Relaxed point defects in InPF6 (R-3m)

Each is one defect in a periodic cell, named by the atoms that it adds and removes. Nearby atoms may have rearranged, and its site needn't be the most stable one. Unless it was free, the lattice is the bulk crystal's, which may come from another functional.

One F vacancy (F35In6P6, charge +1), loosely relaxed in r2SCAN:
47
Lattice="2.6839 7.7478 -4.8114 8.0518 1.5496 4.8114 8.0518 -1.5496 -4.8114" pbc="T T T"
In 10.918 6.199 -9.388
F 9.159 5.323 -6.361
F 6.874 5.281 -6.309
F 8.058 3.324 -6.248
F 12.303 5.324 -6.224
In 10.494 3.12 -5.011
In 7.994 7.577 -5.035
In 13.165 7.696 -4.589
In 5.388 3.295 -4.497
F 13.742 2.407 -3.603
F 9.164 0.951 -3.372
F 17.208 5.476 -3.355
F 6.526 5.642 -3.37
F 11.9 5.56 -3.371
F 16.012 7.44 -3.42
F 6.876 0.927 -3.282
F 8 2.926 -3.259
F 14.907 5.422 -3.311
F 9.608 5.532 -3.335
F 4.236 5.583 -3.3
F 10.722 7.532 -3.327
F 5.328 7.594 -3.302
F 12.136 0.926 -3.214
P 2.645 1.555 -2.377
P 8.053 1.567 -2.37
P 13.301 1.594 -2.369
P 16.051 6.145 -2.446
P 10.759 6.194 -2.407
P 5.4 6.268 -2.371
F 8.095 0.208 -1.485
F 3.84 2.213 -1.506
F 9.229 2.208 -1.456
F 14.449 2.268 -1.505
F 5.458 4.921 -1.484
F 10.795 4.855 -1.492
F 6.552 6.942 -1.476
F 11.906 6.861 -1.485
F 2.686 0.231 -1.437
F 1.552 2.227 -1.389
F 6.936 2.185 -1.368
F 12.244 2.206 -1.417
F 9.617 6.823 -1.445
In 8.312 4.722 -0.214
F 11.789 2.43 1.445
F 10.663 4.428 1.498
F 9.497 2.449 1.562
F 5.835 1.754 2.744

One interstitial In atom (F36In7P6, charge +3), loosely relaxed in r2SCAN:
49
Lattice="2.6839 7.7478 -4.8114 8.0518 1.5496 4.8114 8.0518 -1.5496 -4.8114" pbc="T T T"
P 7.959 4.666 -7.108
F 12.26 5.134 -6.253
F 9.113 5.347 -6.252
F 7.958 3.341 -6.122
F 6.811 5.307 -6.142
In 8.056 -1.525 -4.786
In 10.577 3.11 -4.798
In 8.105 7.695 -4.617
F 7.981 2.858 -3.501
F 6.835 0.893 -3.431
In 5.36 3.209 -3.401
F 9.141 0.866 -3.284
F 12.283 1.113 -3.338
F 4.218 5.389 -3.342
F 6.493 5.391 -3.348
F 17.055 5.485 -3.256
F 5.353 7.406 -3.312
F 10.935 7.448 -3.276
F 15.887 7.442 -3.292
F 13.419 3.138 -3.187
F 9.818 5.463 -3.245
F 14.734 5.431 -3.091
F 12.136 5.464 -3.042
P 7.965 1.572 -2.48
P 13.426 1.649 -2.378
P 5.354 6.123 -2.381
P 10.829 6.221 -2.266
F 4.084 2.353 -1.735
F 6.678 2.376 -1.722
F 13.429 0.337 -1.492
F 1.767 2.306 -1.483
F 8.993 2.333 -1.52
F 5.361 4.668 -1.539
F 2.931 0.349 -1.45
F 7.833 0.374 -1.439
F 12.285 2.349 -1.407
F 14.56 2.358 -1.404
In 13.454 4.586 -1.382
F 6.504 6.685 -1.45
F 9.64 6.881 -1.442
F 10.846 4.908 -1.28
F 11.943 6.898 -1.296
In 10.667 0.101 -0.116
In 8.221 4.676 0.043
F 10.791 4.406 1.335
F 11.929 2.439 1.351
F 9.632 2.409 1.55
F 6.521 2.672 1.473
P 10.824 3.104 2.341

One interstitial In atom (F36In7P6, charge +1), loosely relaxed in r2SCAN:
49
Lattice="2.6839 7.7478 -4.8114 8.0518 1.5496 4.8114 8.0518 -1.5496 -4.8114" pbc="T T T"
In 10.733 6.213 -9.566
P 8.226 4.784 -7.293
F 9.405 5.474 -6.466
F 7.112 5.517 -6.36
F 8.222 3.516 -6.273
F 12.253 5.29 -6.139
In 10.616 3.144 -4.803
In 7.881 7.751 -4.681
F 9.435 5.555 -3.518
F 16.219 7.575 -3.507
F 12.307 0.971 -3.397
F 17.336 5.569 -3.426
F 11.716 5.735 -3.406
F 10.414 7.628 -3.425
F 9.467 0.858 -3.283
F 13.397 2.983 -3.268
F 15.052 5.612 -3.314
F 7.18 0.732 -3.157
F 8.222 2.775 -3.239
In 5.432 2.917 -3.189
F 4.237 5.546 -3.21
F 6.524 5.627 -3.219
F 5.318 7.576 -3.195
P 10.458 6.31 -2.52
P 13.454 1.563 -2.433
P 8.355 1.449 -2.289
P 5.354 6.255 -2.273
F 13.492 0.186 -1.603
F 10.544 4.953 -1.613
F 9.244 6.837 -1.619
F 14.585 2.206 -1.471
F 11.53 7.024 -1.529
F 8.447 0.158 -1.35
F 1.33 2.144 -1.424
F 12.304 2.146 -1.44
F 9.482 2.208 -1.424
F 5.414 4.893 -1.353
In 13.338 4.882 -1.419
F 2.457 0.141 -1.335
F 3.613 2.118 -1.347
F 7.201 2.084 -1.31
F 6.482 6.92 -1.335
In 10.899 0.051 -0.031
In 8.169 4.628 0.038
F 6.539 2.579 1.379
F 10.592 4.287 1.542
F 9.417 2.316 1.553
F 11.71 2.29 1.633
P 10.52 2.977 2.507

One interstitial In atom (F36In7P6, charge +2, atomic moments summing to 0.8 μB), loosely relaxed in r2SCAN:
49
Lattice="2.6839 7.7478 -4.8114 8.0518 1.5496 4.8114 8.0518 -1.5496 -4.8114" pbc="T T T"
P 8.086 4.73 -7.235
F 9.267 5.444 -6.439
F 6.971 5.448 -6.291
F 8.104 3.468 -6.191
F 12.26 5.151 -6.132
In 8.043 -1.527 -4.786
In 10.572 3.101 -4.79
In 8.033 7.694 -4.656
F 16.031 7.477 -3.477
F 12.265 1.015 -3.384
F 9.737 5.542 -3.44
F 17.173 5.501 -3.372
F 6.948 0.811 -3.333
F 9.247 0.879 -3.256
F 8.029 2.828 -3.335
In 5.364 3.105 -3.327
F 4.247 5.541 -3.29
F 6.529 5.612 -3.291
F 10.748 7.591 -3.313
F 13.329 3.057 -3.2
F 14.871 5.503 -3.197
F 12.033 5.669 -3.212
F 5.327 7.572 -3.132
P 2.665 1.504 -2.35
P 8.066 1.497 -2.373
P 13.416 1.569 -2.424
P 10.713 6.284 -2.399
P 5.366 6.209 -2.304
F 13.493 0.193 -1.62
F 9.47 6.829 -1.556
F 6.811 2.183 -1.52
F 14.557 2.235 -1.463
F 3.899 2.288 -1.534
F 5.416 4.733 -1.507
F 10.752 4.917 -1.49
F 8.041 0.229 -1.407
F 12.281 2.142 -1.396
F 9.121 2.244 -1.416
F 1.588 2.278 -1.447
In 13.422 4.686 -1.413
F 11.759 6.962 -1.357
F 2.735 0.305 -1.297
F 6.492 6.769 -1.318
In 10.748 0.078 -0.111
In 8.216 4.658 0.028
F 6.495 2.654 1.361
F 10.728 4.316 1.412
F 9.569 2.336 1.618
F 11.868 2.344 1.558

In in place of one F atom (F35In7P6, charge +2), loosely relaxed in r2SCAN:
48
Lattice="2.6839 7.7478 -4.8114 8.0518 1.5496 4.8114 8.0518 -1.5496 -4.8114" pbc="T T T"
In 10.94 6.184 -9.408
F 8.101 3.274 -6.33
F 6.914 5.24 -6.288
F 9.215 5.275 -6.321
F 12.365 5.335 -6.219
In 7.783 7.414 -4.964
In 10.604 3.151 -4.942
In 13.464 7.443 -4.717
In 5.354 3.22 -4.544
F 7.104 0.822 -3.613
F 8.217 2.827 -3.43
F 14.975 5.47 -3.364
F 17.274 5.503 -3.396
F 9.686 5.603 -3.39
F 10.901 7.549 -3.379
F 16.084 7.467 -3.352
F 12.24 0.956 -3.276
F 13.257 2.895 -3.265
F 6.571 5.49 -3.279
F 11.973 5.524 -3.277
F 5.448 7.482 -3.302
F 4.27 5.514 -3.249
F 9.344 0.858 -3.095
P 8.017 1.53 -2.499
P 2.693 1.498 -2.363
P 16.122 6.147 -2.43
P 10.807 6.222 -2.413
P 5.433 6.177 -2.332
P 13.101 1.734 -2.208
F 6.684 2.23 -1.857
F 1.344 2.009 -1.635
F 9.621 6.955 -1.556
F 7.812 0.268 -1.495
F 13.368 0.342 -1.501
F 14.414 2.265 -1.513
F 10.703 4.928 -1.451
F 2.714 0.194 -1.382
F 5.441 4.886 -1.386
F 6.614 6.858 -1.437
F 11.905 6.879 -1.437
F 3.598 2.316 -1.317
F 8.909 2.251 -1.314
F 12.012 2.316 -1.307
In 8.323 5.133 -0.139
In 7.399 2.141 0.725
F 9.815 2.195 1.382
F 10.689 4.324 1.458
F 12.059 2.503 1.704

In in place of one F atom (F35In7P6, charge +1, atomic moments summing to 0.7 μB), loosely relaxed in r2SCAN:
48
Lattice="2.6839 7.7478 -4.8114 8.0518 1.5496 4.8114 8.0518 -1.5496 -4.8114" pbc="T T T"
In 10.806 6.233 -9.447
P 8.091 4.632 -7.211
F 8.108 3.291 -6.338
F 9.233 5.288 -6.286
F 6.935 5.265 -6.249
F 12.356 5.297 -6.246
In 7.733 7.418 -4.868
In 13.596 7.64 -4.912
In 5.412 2.969 -4.771
In 10.834 3.121 -4.734
F 7.026 0.827 -3.58
F 8.183 2.798 -3.499
F 14.995 5.539 -3.355
F 9.65 5.647 -3.364
F 17.289 5.555 -3.387
F 12.146 0.873 -3.252
F 13.206 2.955 -3.294
F 4.254 5.47 -3.262
F 6.555 5.456 -3.309
F 11.935 5.583 -3.266
F 5.426 7.439 -3.341
F 16.11 7.526 -3.3
F 10.842 7.604 -3.29
F 9.291 0.807 -3.214
P 8.031 1.53 -2.518
P 2.687 1.513 -2.371
P 5.408 6.129 -2.365
P 10.781 6.252 -2.381
P 13.271 1.626 -2.312
F 6.74 2.259 -1.828
F 1.343 2.01 -1.625
F 7.852 0.272 -1.517
F 10.682 4.922 -1.457
F 6.598 6.823 -1.477
F 9.583 6.939 -1.484
F 2.742 0.212 -1.385
F 9.015 2.24 -1.443
F 12.119 2.231 -1.374
F 14.436 2.362 -1.398
F 5.435 4.846 -1.4
F 11.869 6.88 -1.385
F 13.366 0.272 -1.346
F 3.597 2.339 -1.332
In 8.307 5.105 -0.086
In 7.21 2.183 0.814
F 9.823 2.201 1.394
F 10.665 4.337 1.453
F 12.06 2.532 1.684
